Relaxed crystal structures

Ag2HgS2 (P21/c), relaxed in PBE:
{"group": "P2_1/c", "cell": {"a": 4.2, "b": 7.925, "c": 6.843, "beta": 110.68}, "sites": [["Ag", "4e", 0.3827, 0.1495, 0.6006], ["Hg", "2a", 0, 0, 0], ["S", "4e", 0.1862, 0.6242, 0.2357]]}

Ag2BaS2 (P-3m1), relaxed in PBE:
{"group": "P-3m1", "cell": {"a": 4.406, "c": 7.251}, "sites": [["Ba", "1a", 0, 0, 0], ["Ag", "2d", "1/3", "2/3", 0.6261], ["S", "2d", "1/3", "2/3", 0.2556]]}

AgBaTeF (P4/nmm), relaxed in PBE:
{"group": "P4/nmm", "origin": 2, "cell": {"a": 4.565, "c": 9.799}, "sites": [["Ba", "2c", 0.25, 0.25, 0.1469], ["Ag", "2b", 0.75, 0.25, 0.5], ["Te", "2c", 0.25, 0.25, 0.6844], ["F", "2a", 0.75, 0.25, 0]]}

Cs2AgAs (Cmcm), relaxed in PBE:
{"group": "Cmcm", "cell": {"a": 11.258, "b": 8.252, "c": 6.615}, "sites": [["Cs", "8g", 0.1702, 0.6477, 0.25], ["Ag", "4a", 0, 0, 0], ["As", "4c", 0, 0.2376, 0.25]]}

Cs3Ag3As2 (R-3m), relaxed in PBE:
{"group": "R-3m", "cell": {"a": 6.586, "c": 22.179}, "sites": [["Cs", "3b", 0, 0, 0.5], ["Cs", "6c", 0, 0, 0.091], ["Ag", "9e", 0.5, 0, 0], ["As", "6c", 0, 0, 0.2559]]}

Cs3AgO (P63/mmc), relaxed in PBE:
{"group": "P6_3/mmc", "cell": {"a": 8.336, "c": 7.301}, "sites": [["Cs", "6h", 0.1516, 0.3032, 0.25], ["Ag", "2d", "1/3", "2/3", 0.75], ["O", "2a", 0, 0, 0]]}

Cs3Ag3P2 (R-3m), relaxed in PBE:
{"group": "R-3m", "cell": {"a": 6.521, "c": 21.52}, "sites": [["Cs", "3b", 0, 0, 0.5], ["Cs", "6c", 0, 0, 0.0932], ["Ag", "9e", 0.5, 0, 0], ["P", "6c", 0, 0, 0.26]]}

CsAgSe (Cmcm), relaxed in PBE:
{"group": "Cmcm", "cell": {"a": 7.39, "b": 9.325, "c": 6.797}, "sites": [["Cs", "4c", 0, 0.6387, 0.25], ["Ag", "4a", 0, 0, 0], ["Se", "4c", 0, 0.1952, 0.25]]}

CsAgSe (Cmcm), relaxed in PBE:
{"group": "Cmcm", "cell": {"a": 7.255, "b": 12.813, "c": 6.16}, "sites": [["Cs", "4c", 0, 0.6965, 0.25], ["Ag", "4a", 0, 0, 0], ["Se", "4c", 0, 0.1528, 0.25]]}

CsAg3Se2 (P-3m1), relaxed in PBE:
{"group": "P-3m1", "cell": {"a": 6.034, "c": 6.867}, "sites": [["Cs", "1a", 0, 0, 0], ["Ag", "3f", 0.5, 0, 0.5], ["Se", "2d", "1/3", "2/3", 0.2353]]}
